Triclinic Mg2SiGeP2As2 from first principles

This crystal was modelled from MgSiPAs (I212121; itself a constructed crystal) by replacing 50% of the Si by Ge in an ordered pattern, then rearranging the P and As atoms into a pattern of space group P1.

The geometry is from HSE06 (VASP, 500 eV cutoff). Values from r2SCAN (VASP) and the machine-learned potential PET-OMat-S+D3(BJ) follow a separate relaxation.

Computing times, on virtual CPUs of a shared Intel Xeon server
Method | k-points | One run
HSE06 (VASP) | 3×3×2 | 9.3 min on 16 CPUs
r2SCAN (VASP) | 4×4×3 | 3.9 min on 8 CPUs
MS1 (VASP) | 4×4×3 | 8.5 min on 2 CPUs
mBJ (VASP) | 4×4×3 | 7 min on 2 CPUs
M05-2X (VASP) | 2×2×2 | 5.9 min on 8 CPUs
PET-OMat-S+D3(BJ) | n/a | under 1 s on 1 CPU
One run is the wall time to compute the 16-atom cell from scratch, at fixed geometry with those k-points, plus any analysis of its bands, orbitals and charges, which differs between methods. Semilocal runs correct the energies, forces and stresses of HSE06 (VASP) for a coarse k-mesh, and a single run's time leaves them out.

The formation energy's elemental references include orthorhombic P. The HSE06 k-mesh is coarse, which can put its gap about 0.05 eV off.

Property | HSE06 | r2SCAN | PET-OMat-S+D3(BJ)
Band gap (eV) | 1.97 | 1.55 | n/a
Formation energy (eV/atom) | −0.406 | −0.425 | −0.293
Volume per atom (Å³) | 22.60 | 22.63 | 22.39
Bulk modulus (GPa) | n/a | n/a | 65

In HSE06 the valence edge is mainly As p and P p. M05-2X typically makes a semiconductor's gap 2.1 eV too wide. The hybrid M05-2X in the program VASP disagrees on the band gap, giving 3.91 eV.

At 0 K, PET-OMat-S+D3(BJ) finds no imaginary vibration in a supercell of 64 atoms.

Triclinic, P1 (No. 1), with a = 6.705 Å, b = 6.751 Å, c = 8.245 Å, α = 90.2°, β = 90.3°, γ = 104.3°
Mg (0.505, 0.731, 0.376), (0.017, 0.232, 0.867), (0.502, 0.250, 0.125), (0.006, 0.730, 0.632)
Ge (0.517, 0.738, 0.874), (0.012, 0.242, 0.381)
Si (0.515, 0.248, 0.625), (0.008, 0.741, 0.120)
P (0.875, 0.846, 0.895), (0.372, 0.347, 0.399), (0.408, 0.382, 0.850), (0.862, 0.346, 0.612)
As (0.902, 0.873, 0.359), (0.367, 0.853, 0.111), (0.401, 0.890, 0.638), (0.902, 0.383, 0.135)